Relaxed structures: Fd-3m Si(110) on R-3m KPrO2(10-14)

4 cells of Si(110) on 3 of KPrO2(10-14), with [1-10] along [20-2-1]; the film is strained by +0.7% and −2.4% in the plane and +0.3% along its normal. The learned potential PET-MAD placed the film on the substrate, for up to three pairs of terminations. DFT then relaxed up to 6 Å on each side of the interface, with the rest of the substrate held and the rest of the film rigid, and the same atoms of each slab alone.

The strained slab of Fd-3m Si(110) alone (H8Si96), relaxed in r2SCAN+rVV10:
104
Lattice="0 7.5 0 -10.9412 0 0 0 0 35.84" pbc="T T F"
Si -8.305 0.166 6.618
Si -2.834 0.166 6.618
Si -8.305 3.916 6.619
Si -2.834 3.916 6.618
Si -7.151 2.041 7.342
Si -1.68 2.041 7.341
Si -7.151 5.792 7.341
Si -1.68 5.791 7.341
Si -9.442 0.165 8.717
Si -3.971 0.165 8.717
Si -9.442 3.915 8.717
Si -3.971 3.915 8.716
Si -10.822 2.04 8.783
Si -5.351 2.04 8.783
Si -10.822 5.79 8.783
Si -5.351 5.79 8.783
Si -8.134 0.166 10.682
Si -2.663 0.166 10.682
Si -6.739 2.041 10.709
Si -1.269 2.041 10.71
Si -8.134 3.916 10.682
Si -2.663 3.916 10.682
Si -6.739 5.791 10.709
Si -1.269 5.79 10.71
Si -9.464 0.166 12.629
Si -3.993 0.166 12.629
Si -10.85 2.041 12.629
Si -5.379 2.041 12.629
Si -9.464 3.916 12.629
Si -3.993 3.916 12.629
Si -10.85 5.79 12.629
Si -5.379 5.79 12.629
Si -8.115 0.166 14.555
Si -2.644 0.166 14.555
Si -6.729 2.041 14.555
Si -1.258 2.041 14.555
Si -8.115 3.916 14.555
Si -2.644 3.916 14.555
Si -6.729 5.791 14.555
Si -1.258 5.791 14.555
Si -9.464 0.166 16.482
Si -3.993 0.166 16.482
Si -10.85 2.041 16.482
Si -5.379 2.041 16.482
Si -9.464 3.916 16.482
Si -3.993 3.916 16.482
Si -10.85 5.79 16.482
Si -5.379 5.79 16.482
Si -8.115 0.166 18.408
Si -2.644 0.166 18.408
Si -6.729 2.041 18.408
Si -1.258 2.041 18.408
Si -8.115 3.916 18.408
Si -2.644 3.916 18.408
Si -6.729 5.791 18.408
Si -1.258 5.791 18.408
Si -9.464 0.166 20.334
Si -3.993 0.166 20.334
Si -10.85 2.041 20.334
Si -5.379 2.041 20.334
Si -9.464 3.916 20.334
Si -3.993 3.916 20.334
Si -10.85 5.79 20.334
Si -5.379 5.79 20.334
Si -8.115 0.166 22.261
Si -2.644 0.166 22.261
Si -6.729 2.041 22.261
Si -1.258 2.041 22.261
Si -8.115 3.916 22.261
Si -2.644 3.916 22.261
Si -6.729 5.791 22.261
Si -1.258 5.791 22.261
Si -9.465 0.17 24.18
Si -3.994 0.17 24.18
Si -10.848 2.044 24.18
Si -5.377 2.044 24.18
Si -9.465 3.92 24.18
Si -3.994 3.92 24.18
Si -10.848 5.794 24.18
Si -5.377 5.794 24.18
Si -8.115 0.173 26.099
Si -2.644 0.173 26.099
Si -6.729 2.047 26.1
Si -1.259 2.047 26.1
Si -8.115 3.923 26.099
Si -2.644 3.923 26.099
Si -6.729 5.797 26.1
Si -1.259 5.797 26.1
Si -9.477 0.177 28.005
Si -4.006 0.177 28.005
Si -10.84 2.052 28.006
Si -5.37 2.052 28.006
Si -9.477 3.927 28.005
Si -4.006 3.927 28.005
Si -10.84 5.802 28.006
Si -5.37 5.802 28.006
H -8.611 0.18 29.224
H -3.14 0.18 29.224
H -6.235 2.053 29.224
H -0.765 2.053 29.224
H -8.611 3.93 29.224
H -3.14 3.93 29.224
H -6.235 5.803 29.224
H -0.765 5.803 29.224
